Relaxed surfaces of Co2MnSn (Fm-3m)

Miller indices refer to the conventional cell with roughly a = 6.0 Å. A slab's termination, or an adsorbate's site, needn't be the most stable one. Unless it was free, the lattice is the bulk crystal's, which may come from another functional.

A (110) slab (8 Co, 4 Mn and 4 Sn atoms, net moment 21.8 μB), relaxed in RPBE:
16
Lattice="4.2727 0 0 0 6.0424 0 0 0 20.689" pbc="T T F"
Sn 0 3.021 6.937
Mn 0 0 7.204
Co 2.136 1.526 7.239
Co 2.136 4.516 7.239
Co 0 1.544 9.229
Co 0 4.498 9.229
Sn 2.136 0 9.322
Mn 2.136 3.021 9.278
Mn 0 0 11.41
Sn 0 3.021 11.367
Co 2.136 1.477 11.46
Co 2.136 4.566 11.46
Co 0 1.495 13.45
Mn 2.136 3.021 13.485
Co 0 4.547 13.45
Sn 2.136 0 13.752

A (110) slab with O added as an adsorbate (16 Co, 8 Mn, 1 O and 8 Sn atoms, net moment 42.6 μB), relaxed in RPBE with the first 16 atoms held:
33
Lattice="4.2727 6.0424 0 -4.2727 6.0424 0 0 0 20.689" pbc="T T F"
Sn 0 3.021 5.687
Sn 0 9.064 5.687
Mn 0 0 5.954
Co -2.136 4.516 5.989
Co 2.136 4.516 5.989
Mn 0 6.042 5.954
Co -2.136 7.568 5.989
Co 2.136 7.568 5.989
Co 0 1.544 7.979
Mn -2.136 3.021 8.028
Mn 2.136 3.021 8.028
Co 0 4.498 7.979
Co 0 7.587 7.979
Co 0 10.541 7.979
Sn -2.136 6.042 8.072
Sn 2.136 6.042 8.072
Sn 0.006 3.021 10.082
Sn 0.012 9.064 10.119
Mn 0.003 0.009 10.167
Co -2.133 4.56 10.238
Co 2.138 4.552 10.208
Mn 0.003 6.033 10.167
Co -2.134 7.533 10.208
Co 2.139 7.525 10.238
Co 0.013 7.513 12.198
Co 0.013 10.615 12.198
Co -0.06 1.596 12.262
Co -0.06 4.446 12.262
Mn -2.049 9.064 12.256
Mn 2.052 9.064 12.297
Sn 2.103 5.978 12.495
Sn -2.169 6.107 12.495
O -0.682 3.022 13.339

A (110) slab (16 Co, 8 Mn and 8 Sn atoms, net moment 43.4 μB), relaxed in RPBE with the first 16 atoms held:
32
Lattice="4.2727 6.0424 0 -4.2727 6.0424 0 0 0 20.689" pbc="T T F"
Sn 0 3.021 5.687
Sn 0 9.064 5.687
Mn 0 0 5.954
Co -2.136 4.516 5.989
Co 2.136 4.516 5.989
Mn 0 6.042 5.954
Co -2.136 7.568 5.989
Co 2.136 7.568 5.989
Co 0 1.544 7.979
Mn -2.136 3.021 8.028
Mn 2.136 3.021 8.028
Co 0 4.498 7.979
Co 0 7.587 7.979
Co 0 10.541 7.979
Sn -2.136 6.042 8.072
Sn 2.136 6.042 8.072
Sn 0 3.021 10.117
Sn 0 9.064 10.118
Co -2.137 4.564 10.212
Co 2.136 4.564 10.21
Mn -0.001 6.042 10.156
Mn 4.271 6.043 10.156
Co -2.137 7.521 10.21
Co 2.136 7.52 10.212
Co 0 1.498 12.199
Mn -2.132 3.021 12.234
Co 0 4.545 12.199
Co 0.005 7.532 12.193
Mn -2.134 9.064 12.234
Co 0.005 10.595 12.193
Sn -2.134 6.044 12.504
Sn 2.139 6.041 12.504
